Relaxed structures: P42/mnm IrO2(100) on Fm-3m Pd(110)

3 cells of IrO2(100) on 4 of Pd(110), with [01-1] along [1-10]; the film is strained by +0.7% and +0.7% in the plane and −0.8% along its normal. The learned potential PET-MAD placed the film on the substrate, for up to three pairs of terminations. DFT then relaxed up to 6 Å on each side of the interface, with the rest of the substrate held and the rest of the film rigid, and the same atoms of each slab alone.

The interface (18 Ir, 36 O and 36 Pd atoms), relaxed in r2SCAN+rVV10:
90
Lattice="5.5115 0 0 0 7.7944 0 0 0 38.4" pbc="T T F"
Pd 0.008 0 6.582
Pd 2.763 0 6.582
Pd 0.008 3.897 6.582
Pd 2.763 3.897 6.582
Pd 1.385 1.949 7.851
Pd 4.141 1.949 7.851
Pd 1.385 5.847 7.851
Pd 4.141 5.847 7.851
Pd 0.006 0.002 9.264
Pd 2.762 0.002 9.264
Pd 0.006 3.899 9.264
Pd 2.762 3.899 9.264
Pd 1.379 1.95 10.636
Pd 4.135 1.95 10.636
Pd 1.379 5.847 10.636
Pd 4.135 5.847 10.636
Pd 0 0 11.984
Pd 2.756 0 11.984
Pd 0 3.897 11.984
Pd 2.756 3.897 11.984
Pd 1.384 1.938 13.367
Pd 4.134 1.945 13.355
Pd 1.373 5.848 13.374
Pd 4.13 5.84 13.362
Pd 5.509 3.891 14.688
Pd 2.744 7.778 14.703
Pd 2.749 3.89 14.79
Pd 5.51 7.786 14.77
Pd 4.107 1.909 16.101
Pd 1.356 1.957 16.126
Pd 4.067 5.86 16.119
Pd 1.308 5.849 16.152
Pd 2.732 0.004 17.343
Pd 5.356 3.855 17.271
Pd 5.384 0.109 17.698
Pd 2.49 3.99 17.736
O 2.562 1.09 19.009
O 4.331 3.649 18.97
O 0.692 6.387 19.032
Ir 4.299 1.78 19.683
Ir 0.597 4.476 19.678
Ir 2.389 7.061 19.801
O 0.462 2.604 20.436
O 2.257 5.199 20.477
O 4.102 7.776 20.519
O 3.167 2.614 21.139
O 1.321 0.014 21.222
O 4.995 5.21 21.167
Ir 1.49 1.862 21.926
Ir 3.335 4.432 21.929
Ir 5.161 7.038 21.956
O 1.678 3.667 22.743
O 5.353 1.073 22.759
O 3.512 6.252 22.757
O 2.594 1.068 23.343
O 4.44 3.657 23.34
O 0.766 6.254 23.351
Ir 4.236 1.851 24.161
Ir 0.566 4.447 24.161
Ir 2.402 7.046 24.16
O 4.041 0.04 24.978
O 0.367 2.638 24.978
O 2.204 5.236 24.978
O 1.284 0.043 25.56
O 3.121 2.641 25.56
O 4.959 5.239 25.56
Ir 1.48 1.858 26.38
Ir 3.317 4.456 26.38
Ir 5.154 7.054 26.38
O 5.362 1.059 27.227
O 1.687 3.657 27.227
O 3.524 6.255 27.227
O 2.61 1.059 27.76
O 4.447 3.657 27.76
O 0.773 6.255 27.76
Ir 4.239 1.855 28.617
Ir 0.564 4.454 28.617
Ir 2.401 7.052 28.617
O 4.023 0.06 29.475
O 0.349 2.658 29.475
O 2.186 5.256 29.475
O 1.287 0.047 29.996
O 3.124 2.645 29.996
O 4.961 5.243 29.996
Ir 1.456 1.88 30.829
Ir 3.293 4.478 30.829
Ir 5.13 7.076 30.829
O 0.089 0.901 31.815
O 1.926 3.499 31.815
O 3.763 6.098 31.815

The strained slab of P42/mnm IrO2(100) alone (18 Ir and 36 O atoms), relaxed in r2SCAN+rVV10:
54
Lattice="5.5115 0 0 0 7.7944 0 0 0 26.88" pbc="T T F"
O 2.735 0.933 6.979
O 4.572 3.531 6.979
O 0.898 6.129 6.979
Ir 4.215 1.835 7.892
Ir 0.54 4.433 7.892
Ir 2.378 7.031 7.892
O 0.389 2.591 8.694
O 2.226 5.189 8.694
O 4.063 7.787 8.694
O 3.139 2.592 9.295
O 4.976 5.19 9.295
O 1.302 7.788 9.295
Ir 1.483 1.816 10.102
Ir 3.32 4.414 10.102
Ir 5.157 7.013 10.102
O 5.366 1.022 10.94
O 1.691 3.621 10.94
O 3.528 6.218 10.94
O 2.615 1.018 11.498
O 4.452 3.616 11.498
O 0.778 6.214 11.498
Ir 4.244 1.814 12.332
Ir 0.57 4.412 12.332
Ir 2.407 7.01 12.332
O 4.046 0.004 13.149
O 0.372 2.602 13.149
O 2.209 5.2 13.149
O 1.289 0.008 13.732
O 3.126 2.606 13.732
O 4.964 5.204 13.732
Ir 1.485 1.822 14.551
Ir 3.322 4.42 14.551
Ir 5.159 7.018 14.551
O 5.367 1.024 15.399
O 1.692 3.622 15.399
O 3.529 6.22 15.399
O 2.615 1.023 15.932
O 4.452 3.621 15.932
O 0.778 6.219 15.932
Ir 4.244 1.82 16.788
Ir 0.569 4.418 16.788
Ir 2.406 7.016 16.788
O 4.028 0.024 17.646
O 0.354 2.622 17.646
O 2.191 5.22 17.646
O 1.292 0.011 18.168
O 3.129 2.609 18.168
O 4.966 5.207 18.168
Ir 1.461 1.844 19.001
Ir 3.298 4.443 19.001
Ir 5.136 7.041 19.001
O 0.094 0.866 19.986
O 1.931 3.464 19.986
O 3.768 6.062 19.986
